Relaxed surfaces of SHf6O11 (P21/c)

Miller indices refer to the conventional cell with roughly a = 31.7 Å, b = 5.2 Å, c = 5.2 Å, beta = 97.6°. A slab's termination, or an adsorbate's site, needn't be the most stable one. Unless it was free, the lattice is the bulk crystal's, which may come from another functional.

A (111) slab (72 Hf, 132 O and 12 S atoms), relaxed in r2SCAN with the first 90 atoms held:
216
Lattice="7.3639 0 0 0.6528 32.2937 0 0 0 26.5698" pbc="T T F"
O 1.02 1.63 11.103
O 3.469 4.696 11.214
Hf 2.115 21.3 11.17
O 4.055 22.189 11.218
O 4.719 1.838 11.328
O 5.396 19.475 11.273
Hf 6.679 2.885 11.367
O 0.463 22.675 11.398
Hf 5.46 26.44 11.361
Hf 2.756 2.835 11.606
O 0.389 6.599 11.569
Hf 1.537 26.39 11.599
O 3.497 27.437 11.638
O 4.161 7.085 11.748
O 2.82 9.8 11.693
Hf 6.101 7.975 11.796
O 4.747 24.578 11.752
O 7.196 27.644 11.863
O 7.166 11.67 12.029
Hf 2.125 7.914 12.088
O 3.568 12.166 12.216
O 2.224 14.873 12.158
S 1.729 29.823 12.175
O 1.035 3.768 12.304
Hf 5.511 13.047 12.26
S 5.321 29.804 12.263
O 5.923 4.441 12.432
O 6.573 16.743 12.493
Hf 1.531 12.985 12.555
O 1.633 19.945 12.623
Hf 4.747 0.169 12.722
O 2.974 17.239 12.681
Hf 4.917 18.12 12.724
Hf 0.981 0.152 12.805
O 0.432 8.816 12.793
O 5.337 9.558 12.848
O 2.779 1.231 13.012
Hf 0.938 18.058 13.019
O 5.982 21.824 12.959
O 6.638 1.471 13.077
Hf 4.233 5.381 13.096
O 1.068 25.001 13.074
O 2.377 22.308 13.152
Hf 4.312 23.197 13.196
O 7.203 13.888 13.26
O 4.745 14.632 13.31
Hf 0.271 5.323 13.373
O 2.207 6.212 13.418
O 3.516 3.519 13.496
Hf 7.714 23.139 13.474
O 5.31 27.048 13.493
O 5.966 6.695 13.611
Hf 3.646 10.462 13.551
O 1.805 27.289 13.558
O 6.61 18.962 13.721
Hf 7.031 10.4 13.845
O 4.151 19.703 13.777
Hf 3.602 28.368 13.764
Hf 7.201 28.35 13.847
O 2.951 8.575 13.947
O 1.61 11.281 13.889
Hf 3.053 15.534 14.014
O 5.374 11.777 14.077
O 6.024 24.078 14.138
Hf 6.437 15.472 14.31
O 3.549 24.751 14.265
S 7.279 31.009 14.307
O 2.36 13.646 14.411
O 1.016 16.353 14.353
S 3.508 30.99 14.395
O 4.781 16.849 14.541
Hf 2.458 20.606 14.482
O 4.752 0.876 14.707
O 7.201 3.941 14.817
Hf 5.847 20.545 14.773
O 7.786 21.434 14.822
O 1.087 1.083 14.931
O 1.764 18.72 14.877
Hf 3.047 2.13 14.97
O 4.195 21.92 15.001
Hf 1.827 25.685 14.964
Hf 6.488 2.08 15.209
O 4.121 5.845 15.172
Hf 5.269 25.635 15.203
O 7.229 26.682 15.242
O 6.552 9.045 15.297
O 0.529 6.33 15.351
Hf 2.469 7.22 15.4
O 1.114 23.823 15.356
O 3.564 26.889 15.466
O 7.148 5.13 7.515
O 4.613 2.202 7.559
O 1.074 2.297 7.753
O 3.967 7.461 7.921
Hf 2.914 3.264 8.005
O 6.417 10.389 8.02
S 5.498 31.118 8.002
Hf 6.361 3.439 8.064
O 0.433 7.822 8.096
Hf 2.336 8.579 8.443
O 3.399 12.59 8.392
Hf 5.77 8.628 8.503
O 5.812 15.511 8.498
O 4.619 4.455 8.575
O 7.21 12.972 8.577
S 1.676 30.475 8.653
O 2.209 5.034 8.775
Hf 1.756 13.699 8.902
O 2.821 17.672 8.863
Hf 5.186 13.745 8.969
O 6.624 18.063 9.047
O 5.212 20.596 8.975
Hf 0.415 6.011 9.216
O 4.033 9.598 9.167
O 1.633 10.342 9.152
Hf 0.994 0.729 9.261
Hf 4.699 0.749 9.259
O 2.237 22.75 9.328
O 6.514 1.785 9.361
Hf 1.17 18.781 9.361
O 2.886 2.067 9.536
Hf 4.608 18.831 9.451
O 6.033 23.149 9.509
O 1.051 15.463 9.597
O 4.673 25.745 9.566
Hf 3.922 6.011 9.683
Hf 7.171 11.167 9.712
O 3.451 14.701 9.654
O 5.835 6.85 9.754
Hf 0.592 23.847 9.811
O 7.009 4.197 9.86
Hf 4.04 23.973 9.904
O 5.43 28.307 9.936
O 2.229 7.365 9.982
O 1.599 27.943 10.005
O 0.458 20.529 10.067
Hf 3.322 11.168 10.205
Hf 6.59 16.263 10.193
O 2.866 19.756 10.153
O 6.518 9.285 10.302
O 5.238 11.988 10.26
Hf 3.425 29.049 10.279
Hf 7.275 29.162 10.286
O 1.634 12.532 10.473
O 2.277 24.893 10.525
O 7.221 25.535 10.618
Hf 2.734 16.263 10.675
O 4.652 17.082 10.745
Hf 5.982 21.366 10.663
S 3.593 31.708 10.703
O 5.943 14.386 10.782
S 7.157 31.718 10.831
O 1.039 17.622 10.944
O 3.545 10.897 15.625
S 5.443 29.095 15.739
O 7.296 11.437 15.825
O 6.004 14.134 15.788
Hf 5.965 7.154 15.907
Hf 1.85 12.257 15.895
S 1.643 29.105 15.866
O 4.727 2.985 15.952
O 2.306 3.626 16.045
O 2.949 15.988 16.097
O 6.709 16.532 16.309
O 5.43 19.234 16.268
Hf 5.325 31.651 16.284
Hf 1.811 31.764 16.291
O 1.717 8.763 16.417
Hf 5.358 12.257 16.377
Hf 1.261 17.352 16.365
O 4.126 7.991 16.503
O 6.518 0.213 16.634
O 2.984 0.577 16.565
O 2.354 21.154 16.588
Hf 0.543 4.547 16.666
O 4.939 24.323 16.709
Hf 3.992 4.672 16.759
O 6.112 21.67 16.816
O 1.133 13.819 16.916
Hf 4.777 17.352 16.858
Hf 0.661 22.509 16.886
O 7.275 2.775 17.004
O 3.532 13.057 16.973
O 1.698 26.453 17.033
O 5.914 5.371 17.061
Hf 7.339 9.689 17.119
O 2.346 5.77 17.242
Hf 3.414 9.739 17.208
O 5.433 26.735 17.209
Hf 3.589 27.79 17.309
Hf 7.248 27.771 17.311
O 2.951 18.178 17.418
O 0.55 18.922 17.403
Hf 4.169 22.509 17.354
O 5.324 10.457 17.523
O 6.736 7.923 17.595
Hf 6.761 14.775 17.6
O 1.762 10.848 17.707
Hf 2.827 14.82 17.668
O 2.374 23.485 17.795
S 3.561 30.338 17.917
O 4.738 15.548 17.993
O 7.329 24.064 17.995
O 6.135 13.008 18.072
Hf 2.247 19.941 18.127
Hf 6.178 19.891 18.067
O 1.185 15.93 18.178
O 5.531 18.13 18.55
O 4.151 20.698 18.474
Hf 5.587 25.081 18.506
O 0.617 21.059 18.649
Hf 1.669 25.256 18.565
S 7.102 29.695 18.568
O 3.51 26.223 18.817
O 7.335 26.318 19.01
O 4.8 23.39 19.055
